Relaxed structures from a DFT study of an O vacancy near the interface of amorphous HfO2 on amorphous In3GaZn2O8

They can include metastable forms and reference structures, such as a clean host or a free molecule. Learned potentials proposed many of the starting structures, and made any amorphous part.

A reaction's end (Ga10H2Hf40In30O159Zn20), relaxed in r2SCAN:
261
Lattice="11 0 0 0 11 0 0 0 26.6804" pbc="T T T"
O 4.358 5.764 0.318
In 1.746 9.254 0.3
O 5.059 0.029 0.526
Ga 0.838 4.099 0.745
O 3.512 8.28 0.732
O 10.508 5.408 0.917
In 9.634 1.85 0.955
Zn 5.056 1.891 1.081
O 0.412 7.798 1.155
O 7.026 5.319 1.391
Zn 6.916 7.414 1.377
O 7.401 9.661 1.448
O 8.86 7.354 1.599
In 9.613 9.396 1.803
O 0.585 2.63 1.919
O 0.705 10.226 1.925
In 1.879 0.967 2.005
O 1.949 5.07 1.977
In 4.882 9.529 1.976
In 3.67 6.523 2.106
Zn 7.215 0.442 2.217
In 8.882 5.272 2.345
O 3.568 2.174 2.423
Zn 5.925 4.135 2.388
Ga 0.742 6.465 2.424
O 9.225 0.411 2.476
O 6.42 2.289 2.505
O 5.409 7.618 2.74
O 9.138 3.206 2.77
O 3.137 10.419 2.946
Zn 3.032 3.82 3.29
O 2.131 7.35 3.304
O 4.616 5.029 3.442
O 5.801 10.736 3.539
O 10.512 5.92 3.676
In 1.541 9.257 3.716
Zn 4.255 0.878 3.83
O 10.262 9.095 3.899
Zn 7.731 2.434 3.965
In 10.989 3.402 3.988
O 7.89 5.628 4.241
O 0.686 1.29 4.262
In 9.942 0.137 4.512
In 5.777 6.58 4.649
In 9.235 7.381 4.671
O 1.858 3.957 4.785
O 7.279 8.103 4.879
O 8.008 0.701 4.955
In 6.641 9.955 5.318
O 3.49 1.354 5.482
O 9.787 3.663 5.648
O 7.042 3.1 5.682
O 3.843 6.914 5.673
O 1.847 9.295 5.77
Ga 8.079 4.654 5.859
In 1.532 1.177 6.229
In 2.605 5.275 6.215
O 4.74 9.716 6.325
O 6.307 5.515 6.361
O 10.659 0.046 6.518
Ga 3.359 8.468 6.527
O 9.89 7.938 6.558
Ga 4.247 0.418 6.892
Zn 5.486 3.595 6.863
In 7.618 1.434 6.964
Zn 0.31 9.175 6.974
O 7.453 10.358 7.21
O 5.554 1.575 7.417
O 3.812 4.234 7.498
O 8.806 5.316 7.456
O 1.007 5.538 7.468
In 10.569 3.985 7.67
O 2.723 0.308 7.894
O 0.844 2.265 7.924
Ga 9.131 7.057 7.942
O 9.069 2.326 8.09
Zn 6.35 6.067 8.169
O 2.849 8.088 8.268
In 10.307 0.578 8.562
O 6.322 4.081 8.799
O 7.522 7.56 8.752
O 0.49 9.757 8.859
Zn 1.461 6.722 8.969
In 7.016 9.682 9.099
O 10.403 7.022 9.284
Zn 5.399 1.307 9.423
Zn 2.122 1.937 9.356
In 4.301 4.455 9.549
In 2.631 9.8 9.509
O 4.956 10.372 9.601
O 7.269 1.186 9.707
In 8.004 3.354 9.748
O 9.045 10.025 9.733
O 10.035 4.241 9.799
O 5.26 6.427 9.819
O 3.974 2.44 9.894
O 2.636 5.632 10.235
Ga 10.503 8.795 10.251
O 10.423 1.199 10.518
O 2.304 0.447 10.738
O 1.338 8.005 10.701
Ga 9.791 5.906 10.777
In 6.995 7.062 11
In 3.74 7.194 11.083
O 1.636 2.95 11.194
O 7.991 5.257 11.165
O 6.64 9.094 11.182
In 8.522 0.56 11.255
O 9.154 7.657 11.331
In 10.588 3.031 11.592
O 3.533 9.146 11.611
Ga 5.136 10.123 11.57
O 8.477 2.689 11.761
Zn 0.754 0.385 11.851
In 3.543 1.911 11.94
O 4.038 4.059 12.107
In 2.018 4.776 12.113
O 10.801 9.685 12.066
O 5.416 0.882 12.243
O 10.862 5.244 12.175
O 5.367 6.748 12.537
In 1.339 8.343 12.78
Zn 8.03 4.21 12.892
In 9.122 8.794 13.097
O 8.081 10.71 13.065
O 10.776 1.499 13.153
O 2.544 6.568 13.214
Ga 4.975 5.087 13.27
O 2.567 0.982 13.569
O 5.192 9.844 13.685
O 6.387 4.071 13.803
O 10.701 7.514 13.879
O 1.185 3.901 13.961
Zn 5.847 8.033 13.976
O 7.704 7.7 14.06
Hf 6.34 0.409 14.236
Zn 3.36 10.361 14.33
O 9.194 4.592 14.391
Hf 10.972 5.596 14.372
Zn 9.722 0.69 14.661
Hf 1.128 2.007 14.695
O 2.226 8.759 14.674
O 4.308 5.275 15.011
O 5.18 1.916 15.102
Hf 3.115 6.965 15.344
O 8.04 0.415 15.431
O 0.435 10.912 15.357
Zn 8.28 6.725 15.556
O 10.367 2.389 15.697
O 4.876 7.953 15.665
Hf 5.801 3.871 15.779
O 1.473 5.88 15.84
O 2.429 2.361 16.218
O 9.987 5.963 16.244
O 5.812 10.748 16.19
O 3.072 10.716 16.282
O 7.472 2.782 16.421
Hf 9.22 3.89 16.396
O 6.971 5.417 16.358
Hf 1.333 9.712 16.637
Hf 4.307 1.188 16.856
O 7.619 7.922 17.049
Hf 5.782 8.91 17.196
O 4.632 3.38 17.347
O 2.462 7.803 17.27
Hf 7.763 0.895 17.36
O 10.774 8.275 17.397
O 0.105 4.093 17.568
O 9.466 10.643 17.646
Hf 0.646 6.421 17.665
Hf 1.989 3.297 17.901
O 8.617 4.627 18.207
O 5.908 1.252 18.339
Hf 7.064 5.999 18.332
O 9.168 1.992 18.436
O 5.281 7.361 18.419
Hf 9.007 8.776 18.351
O 1.238 10.67 18.434
O 4.455 9.871 18.499
O 7.199 10.005 18.524
O 3.313 1.87 18.681
O 2.162 5.146 18.723
O 0.823 2.135 19.12
Hf 10.49 0.498 19.189
O 5.96 4.8 19.323
Hf 10.072 3.688 19.416
Hf 3.586 8.123 19.39
Hf 5.218 2.99 19.456
O 10.669 5.848 19.497
O 8.326 7.147 19.484
O 1.48 7.686 19.747
O 9.96 9.458 20.04
Hf 5.837 10.674 20.018
Hf 2.466 0.703 20.134
O 6.821 2.474 20.518
H 9.899 2.007 20.621
O 4.487 1.046 20.735
O 8.729 4.453 20.745
Hf 1.495 5.714 20.661
O 3.599 6.535 20.659
O 2.683 9.725 20.73
O 5.022 8.995 20.88
O 0.603 0.174 20.955
O 0.411 3.932 21.053
O 4.274 3.694 21.155
Hf 9.283 6.334 21.157
Hf 0.705 9.043 21.208
O 7.224 10.643 21.373
O 2.227 1.881 21.78
O 0.104 6.944 21.869
Hf 7.412 3.559 22.008
H 9.64 0.625 22.101
O 8.121 7.707 22.071
Hf 0.124 1.97 22.168
Hf 4.382 5.515 22.238
O 6.403 5.314 22.327
O 2.234 5.609 22.552
Hf 3.911 9.151 22.602
Hf 8.362 9.671 22.586
Hf 4.096 2.153 22.66
O 1.998 8.525 22.808
O 10.359 9.309 22.878
O 4.192 0.049 23.128
O 8.831 5.418 23.091
O 8.918 2.68 23.191
O 6.184 2.386 23.267
O 4.822 7.405 23.282
O 4.038 4.059 23.63
O 0.703 0.611 23.781
O 0.427 3.179 23.824
Hf 7.272 6.71 23.78
Hf 1.35 6.864 23.834
O 7.364 8.759 24.185
O 8.658 10.945 24.312
Hf 9.754 4.201 24.5
O 3.244 1.859 24.602
Hf 7.541 1.717 24.659
Hf 10.553 10.229 24.732
O 6.145 0.224 24.931
O 10.926 5.902 24.905
O 3.742 9.21 24.865
O 5.773 5.813 24.963
O 2.815 6.3 25.039
Hf 4.138 0.127 25.278
Hf 1.197 1.896 25.298
O 0.626 8.485 25.283
O 8.067 3.533 25.438
O 8.385 6.377 25.49
Hf 3.877 4.318 25.601
Hf 4.495 7.39 25.588
Hf 7.325 9.911 26.033
O 10.858 0.586 26.231
O 10.603 3.151 26.201
O 9.327 9.166 26.247
O 2.182 3.525 26.296
Zn 6.801 4.734 26.254
O 5.321 3.188 26.383
Hf 10.041 7.116 26.367
O 2.396 0.312 26.53
O 6.097 8.289 26.463
O 7.928 1.004 26.646

A reaction's end (Ga10Hf40In30O159Zn20), relaxed in r2SCAN:
259
Lattice="11 0 0 0 11 0 0 0 26.6804" pbc="T T T"
O 4.313 5.695 0.295
In 1.733 9.239 0.321
O 5.103 10.938 0.479
O 3.491 8.223 0.703
Ga 0.81 4.064 0.755
O 10.45 5.328 0.826
In 9.606 1.794 0.972
Zn 5.068 1.813 1.086
O 0.421 7.712 1.11
O 6.998 5.221 1.359
Zn 6.889 7.314 1.399
O 8.842 7.305 1.512
O 7.423 9.647 1.472
In 9.627 9.34 1.826
O 0.525 2.577 1.858
O 0.716 10.155 1.936
O 1.909 5.008 2.013
In 4.85 9.473 1.992
In 3.668 6.442 2.103
In 1.795 0.943 2.23
In 8.867 5.239 2.313
Zn 7.253 0.332 2.448
O 3.546 2.133 2.394
Ga 0.759 6.447 2.445
O 9.25 0.357 2.483
O 6.384 2.187 2.538
Zn 5.943 4.061 2.462
O 9.104 3.172 2.738
O 5.402 7.554 2.723
O 3.141 10.376 2.978
O 2.158 7.307 3.306
Zn 3.031 3.747 3.361
O 4.596 4.972 3.456
O 10.51 5.847 3.647
O 5.79 10.617 3.587
Zn 4.329 0.875 3.79
In 1.579 9.199 3.818
O 10.285 9.025 3.901
Zn 7.752 2.421 3.974
In 10.944 3.443 3.978
O 0.7 1.3 4.209
O 7.868 5.592 4.201
In 9.981 0.084 4.546
In 5.765 6.547 4.659
In 9.243 7.339 4.718
O 8.02 0.657 4.933
O 1.846 3.814 4.884
O 7.273 8.044 4.92
O 3.543 1.396 5.418
In 6.664 9.896 5.397
O 7.033 3.076 5.664
O 9.761 3.675 5.661
O 3.879 6.874 5.749
Ga 8.056 4.648 5.847
O 1.9 9.139 5.873
In 1.571 1.461 6.183
In 2.609 5.242 6.237
O 6.297 5.462 6.36
O 4.761 9.714 6.412
O 10.768 0.135 6.522
O 9.877 8.028 6.574
Ga 3.435 8.415 6.632
Ga 4.253 0.451 6.833
In 7.639 1.437 6.942
Zn 5.473 3.572 6.853
Zn 0.323 9.239 6.98
O 7.516 10.368 7.25
O 5.574 1.562 7.431
O 8.785 5.395 7.428
O 0.981 5.597 7.435
O 3.785 4.161 7.519
In 10.527 4.05 7.678
O 2.726 0.463 7.838
Ga 9.112 7.138 7.943
O 0.844 2.379 7.954
O 9.054 2.348 8.112
Zn 6.45 6.053 8.152
O 2.999 8.112 8.457
In 10.348 0.631 8.556
O 6.35 4.071 8.794
O 7.517 7.613 8.78
O 0.541 9.787 8.883
Zn 1.369 6.688 8.98
In 7.05 9.745 9.148
O 10.376 7.061 9.291
Zn 5.396 1.308 9.413
Zn 2.129 2.094 9.38
In 2.643 10.02 9.399
In 4.355 4.463 9.545
O 4.889 10.38 9.659
O 7.256 1.138 9.756
In 8.007 3.348 9.768
O 10.02 4.289 9.812
O 5.321 6.421 9.769
O 9.099 10.053 9.766
O 4.007 2.466 9.934
O 2.675 5.641 10.176
Ga 10.537 8.816 10.268
O 10.452 1.259 10.517
In 3.695 7.44 10.542
O 1.327 7.912 10.719
O 2.321 0.53 10.757
Ga 9.774 5.948 10.795
In 6.972 7.104 11.035
O 1.654 3.023 11.206
O 7.977 5.295 11.183
O 6.621 9.145 11.207
In 8.571 0.582 11.271
O 9.15 7.691 11.354
In 10.61 3.093 11.601
Ga 5.093 10.139 11.61
O 3.498 9.121 11.725
Zn 0.76 0.417 11.836
O 8.496 2.713 11.78
In 3.556 1.964 11.967
O 4.048 4.088 12.145
In 2.067 4.873 12.065
O 10.867 9.701 12.06
O 10.893 5.295 12.168
O 5.41 0.9 12.293
O 5.327 6.796 12.519
In 1.439 8.374 12.76
Zn 8.055 4.259 12.884
In 9.171 8.825 13.106
O 8.139 10.751 13.102
O 10.782 1.522 13.155
Ga 5.025 5.14 13.241
O 2.252 6.482 13.464
O 2.578 1.017 13.591
O 5.218 9.873 13.74
O 6.419 4.098 13.822
O 10.74 7.616 13.92
O 1.193 3.904 13.959
Zn 5.831 8.035 13.95
O 7.706 7.774 14.064
Hf 6.363 0.446 14.221
O 9.266 4.694 14.339
Hf 0.113 5.697 14.337
Zn 3.385 10.394 14.309
Zn 9.721 0.688 14.631
Hf 1.125 2.043 14.672
O 2.265 8.785 14.722
O 4.352 5.304 15.009
O 5.216 1.954 15.133
O 8.039 0.524 15.436
Hf 3.131 6.951 15.37
O 0.441 10.933 15.366
Zn 8.333 6.764 15.499
O 10.335 2.394 15.723
O 4.889 7.973 15.679
Hf 5.808 3.909 15.778
O 1.547 5.823 15.942
O 2.43 2.349 16.217
O 10.051 6.04 16.213
O 5.874 10.81 16.245
Hf 9.248 3.97 16.274
O 7.01 5.456 16.323
O 3.131 10.732 16.274
O 7.508 2.843 16.506
Hf 1.393 9.721 16.566
Hf 4.317 1.223 16.861
O 7.617 7.949 17.028
Hf 5.788 8.95 17.177
O 4.594 3.423 17.344
O 2.486 7.816 17.31
Hf 7.744 0.937 17.366
O 10.803 8.334 17.37
O 0.116 4.118 17.513
Hf 0.651 6.474 17.646
O 9.449 10.685 17.554
Hf 2.023 3.337 17.866
O 8.667 4.674 18.127
Hf 7.089 6.043 18.288
Hf 9.007 8.809 18.292
O 5.9 1.289 18.368
O 5.298 7.404 18.435
O 1.331 10.71 18.406
O 4.477 9.907 18.515
O 7.219 10.034 18.548
O 3.304 1.909 18.698
O 9.147 1.933 18.77
O 2.155 5.155 18.757
Hf 10.568 0.451 19.049
O 0.803 2.201 19.121
Hf 10.084 3.759 19.292
O 5.989 4.831 19.267
Hf 3.603 8.172 19.371
Hf 5.224 3.038 19.457
O 10.693 5.867 19.481
O 8.373 7.179 19.452
O 1.485 7.736 19.771
O 10.041 9.51 19.921
Hf 5.849 10.714 20.033
Hf 2.432 0.787 20.155
O 6.803 2.503 20.541
O 8.701 4.441 20.638
Hf 1.522 5.807 20.631
O 3.594 6.578 20.647
O 4.468 1.059 20.739
O 2.586 9.838 20.768
O 4.977 9.057 20.894
O 0.382 0.394 20.984
O 4.258 3.71 21.131
O 0.286 3.907 21.074
Hf 9.286 6.294 21.124
Hf 0.652 9.087 21.212
O 7.283 10.631 21.389
O 2.268 1.964 21.807
O 0.076 6.987 21.845
Hf 7.499 3.546 22.021
O 8.059 7.59 22.064
Hf 4.373 5.514 22.23
Hf 0.311 2.211 22.275
O 6.395 5.238 22.346
O 2.215 5.595 22.512
Hf 3.868 9.146 22.625
Hf 8.209 9.503 22.648
Hf 4.181 2.163 22.676
O 1.945 8.546 22.807
O 10.24 9.391 22.772
O 9.14 2.567 23.011
O 8.845 5.301 23.012
O 4.168 0.05 23.121
O 6.237 2.333 23.214
O 4.775 7.367 23.245
O 4.061 4.055 23.616
O 0.63 0.674 23.78
Hf 7.268 6.579 23.803
Hf 1.361 6.853 23.839
O 0.607 3.288 23.885
O 7.283 8.637 24.232
O 8.674 10.915 24.171
Hf 9.799 4.19 24.509
Hf 7.569 1.603 24.618
O 3.279 1.871 24.605
Hf 10.524 10.204 24.724
O 3.776 9.176 24.832
O 6.16 0.157 24.878
O 10.932 5.888 24.862
O 5.772 5.778 24.978
O 2.812 6.267 25.01
O 8.018 3.501 25.211
O 0.596 8.466 25.241
Hf 4.139 0.101 25.27
Hf 1.225 1.809 25.39
O 8.434 6.22 25.429
Hf 3.857 4.241 25.601
Hf 4.488 7.345 25.6
O 10.552 3.039 26.135
Hf 7.265 9.869 26.115
O 10.848 0.478 26.24
Zn 6.782 4.592 26.243
O 9.269 9.121 26.177
O 2.15 3.495 26.307
O 2.392 0.26 26.441
O 5.311 3.105 26.351
Hf 10.028 7.088 26.352
O 6.075 8.231 26.517
O 7.952 0.97 26.552
